Relaxed structures: LiLaSnP2

One point defect at a time was put into LiLaSnP2: P vacancy; Sn vacancy. The perfect cell has 30 atoms. Its lattice was held, and the atoms relaxed.

LiLaSnP2 (Pmmm), relaxed in PBEsol (VASP):
{"group": "Pmmm", "cell": {"a": 4.03, "b": 4.059, "c": 6.255}, "sites": [["La", "1d", 0.5, 0, 0.5], ["Li", "1f", 0.5, 0.5, 0], ["P", "2r", 0, 0.5, 0.3174], ["Sn", "1a", 0, 0, 0]]}

A neutral P vacancy in LiLaSnP2 (Pmmm), 30-atom cell, relaxed in PBEsol (VASP):
29
Lattice="-4.059 -4.0303 -6.2546 4.059 4.0303 -6.2546 8.118 -4.0303 0" pbc="T T T"
Sn 0.125 0.077 -12.354
P 6.063 -4.024 -10.493
La -0.042 -2.046 -9.359
La 4.065 -2.044 -9.34
La 8.112 -1.986 -9.34
P 2.03 0 -8.561
P 1.939 -4.037 -8.175
P 6.069 -4.017 -8.232
P 6.108 -0.013 -8.232
Li 6.178 -5.948 -6.377
Sn 3.933 -0.058 -6.355
Sn 0.126 0.058 -6.355
Li 5.999 1.917 -6.377
Li 2.03 -6.045 -6.285
Li 1.96 -2.104 -6.287
Li 10.217 -1.926 -6.287
Sn 4.061 -4.054 -6.227
Li 6.089 -2.015 -6.167
Sn 8.116 0.024 -6.227
Sn -0.125 -4.107 -6.099
P 6.11 -4.069 -4.3
P 2.03 0 -4.258
P 6.067 0.038 -4.3
P 2.055 -4.036 -4.238
La 0.042 -1.984 -3.104
La 4.081 -2.007 -3.105
La 8.096 -2.023 -3.105
P 6.179 -4.024 -1.92
P 2.03 0 -1.909

A neutral Sn vacancy in LiLaSnP2 (Pmmm), 30-atom cell, relaxed in PBEsol (VASP):
{"group": "C2/m", "cell": {"a": 11.44, "b": 12.509, "c": 9.063, "beta": 108.8}, "sites": [["La", "4h", 0, 0.2495, 0.5], ["La", "8j", 0.1677, 0.2524, 0.1666], ["Li", "4i", 0.0747, 0, 0.297], ["Li", "4i", 0.0819, 0.5, 0.34], ["Li", "4i", 0.2312, 0, 0.9929], ["P", "8j", 0.0817, 0.3371, 0.834], ["P", "8j", 0.0839, 0.1545, 0.8334], ["P", "8j", 0.2493, 0.3418, 0.5013], ["Sn", "2b", 0, 0.5, 0], ["Sn", "4i", 0.1605, 0, 0.6541], ["Sn", "4i", 0.1725, 0.5, 0.6765]]}
